Relaxed crystal structures

SrCo3(P2O7)2 (P21/c), relaxed in r2SCAN+U:
{"group": "P2_1/c", "cell": {"a": 7.483, "b": 7.739, "c": 9.539, "beta": 112.11}, "sites": [["Sr", "2a", 0, 0, 0], ["Co", "2b", 0.5, 0, 0], ["Co", "4e", 0.3137, 0.1257, 0.4731], ["P", "4e", 0.1037, 0.0571, 0.7022], ["P", "4e", 0.3889, 0.704, 0.1941], ["O", "4e", 0.098, 0.5164, 0.8051], ["O", "4e", 0.122, 0.1784, 0.5843], ["O", "4e", 0.1832, 0.629, 0.179], ["O", "4e", 0.2295, 0.1161, 0.8642], ["O", "4e", 0.3438, 0.6242, 0.6125], ["O", "4e", 0.4735, 0.5776, 0.1134], ["O", "4e", 0.5003, 0.711, 0.3646]]}

CoFeInO4 (R3m), relaxed in r2SCAN+U:
{"group": "R3m", "cell": {"a": 3.338, "c": 25.887}, "sites": [["In", "3a", 0, 0, 0], ["Co", "3a", 0, 0, 0.2161], ["Fe", "3a", 0, 0, 0.7851], ["O", "3a", 0, 0, 0.2932], ["O", "3a", 0, 0, 0.1206], ["O", "3a", 0, 0, 0.7082], ["O", "3a", 0, 0, 0.8627]]}

CoFe3In3O10 (R3m), relaxed in r2SCAN+U:
{"group": "R3m", "cell": {"a": 3.34, "c": 62.566}, "sites": [["In", "3a", 0, 0, 0], ["In", "3a", 0, 0, 0.8046], ["In", "3a", 0, 0, 0.9023], ["Co", "3a", 0, 0, 0.0894], ["Fe", "3a", 0, 0, 0.7156], ["Fe", "3a", 0, 0, 0.5201], ["Fe", "3a", 0, 0, 0.2845], ["O", "3a", 0, 0, 0.6836], ["O", "3a", 0, 0, 0.0496], ["O", "3a", 0, 0, 0.7476], ["O", "3a", 0, 0, 0.1211], ["O", "3a", 0, 0, 0.4882], ["O", "3a", 0, 0, 0.8537], ["O", "3a", 0, 0, 0.5524], ["O", "3a", 0, 0, 0.2526], ["O", "3a", 0, 0, 0.9514], ["O", "3a", 0, 0, 0.3168]]}

CoFeScO4 (R3m), relaxed in r2SCAN+U:
{"group": "R3m", "cell": {"a": 3.299, "c": 25.644}, "sites": [["Sc", "3a", 0, 0, 0], ["Co", "3a", 0, 0, 0.2175], ["Fe", "3a", 0, 0, 0.7833], ["O", "3a", 0, 0, 0.2949], ["O", "3a", 0, 0, 0.1182], ["O", "3a", 0, 0, 0.7058], ["O", "3a", 0, 0, 0.8621]]}

CoFe2In3AlO10 (R3m), relaxed in r2SCAN+U:
{"group": "R3m", "cell": {"a": 3.317, "c": 62.044}, "sites": [["In", "3a", 0, 0, 0], ["In", "3a", 0, 0, 0.8018], ["In", "3a", 0, 0, 0.9009], ["Co", "3a", 0, 0, 0.0859], ["Al", "3a", 0, 0, 0.7139], ["Fe", "3a", 0, 0, 0.518], ["Fe", "3a", 0, 0, 0.2838], ["O", "3a", 0, 0, 0.684], ["O", "3a", 0, 0, 0.0475], ["O", "3a", 0, 0, 0.7436], ["O", "3a", 0, 0, 0.118], ["O", "3a", 0, 0, 0.4858], ["O", "3a", 0, 0, 0.8517], ["O", "3a", 0, 0, 0.5507], ["O", "3a", 0, 0, 0.2516], ["O", "3a", 0, 0, 0.9509], ["O", "3a", 0, 0, 0.3165]]}

CoFe2ScIn2AlO10 (R3m), relaxed in r2SCAN+U:
{"group": "R3m", "cell": {"a": 3.307, "c": 61.556}, "sites": [["In", "3a", 0, 0, 0], ["In", "3a", 0, 0, 0.8032], ["Sc", "3a", 0, 0, 0.9015], ["Co", "3a", 0, 0, 0.0869], ["Al", "3a", 0, 0, 0.7144], ["Fe", "3a", 0, 0, 0.5199], ["Fe", "3a", 0, 0, 0.2832], ["O", "3a", 0, 0, 0.6842], ["O", "3a", 0, 0, 0.048], ["O", "3a", 0, 0, 0.7444], ["O", "3a", 0, 0, 0.1193], ["O", "3a", 0, 0, 0.4874], ["O", "3a", 0, 0, 0.8539], ["O", "3a", 0, 0, 0.5526], ["O", "3a", 0, 0, 0.2511], ["O", "3a", 0, 0, 0.9502], ["O", "3a", 0, 0, 0.3163]]}

CoFe2In3AlO10 (P2/m), relaxed in r2SCAN+U:
{"group": "P2/m", "cell": {"a": 5.782, "b": 3.309, "c": 20.683, "beta": 84.18}, "sites": [["In", "1a", 0, 0, 0], ["In", "1e", 0.5, 0.5, 0], ["In", "2m", 0.8904, 0, 0.3004], ["In", "2n", 0.3933, 0.5, 0.2961], ["Fe", "2m", 0.6113, 0, 0.1489], ["Fe", "2n", 0.109, 0.5, 0.1495], ["Co", "2m", 0.1812, 0, 0.441], ["Al", "2n", 0.6765, 0.5, 0.4452], ["O", "2m", 0.6473, 0, 0.0515], ["O", "2n", 0.1495, 0.5, 0.0511], ["O", "2m", 0.9453, 0, 0.1479], ["O", "2n", 0.4443, 0.5, 0.1505], ["O", "2m", 0.5839, 0, 0.2472], ["O", "2n", 0.0711, 0.5, 0.2469], ["O", "2m", 0.2108, 0, 0.3459], ["O", "2n", 0.7026, 0.5, 0.3541], ["O", "2m", 0.8204, 0, 0.4511], ["O", "2n", 0.3598, 0.5, 0.4592]]}
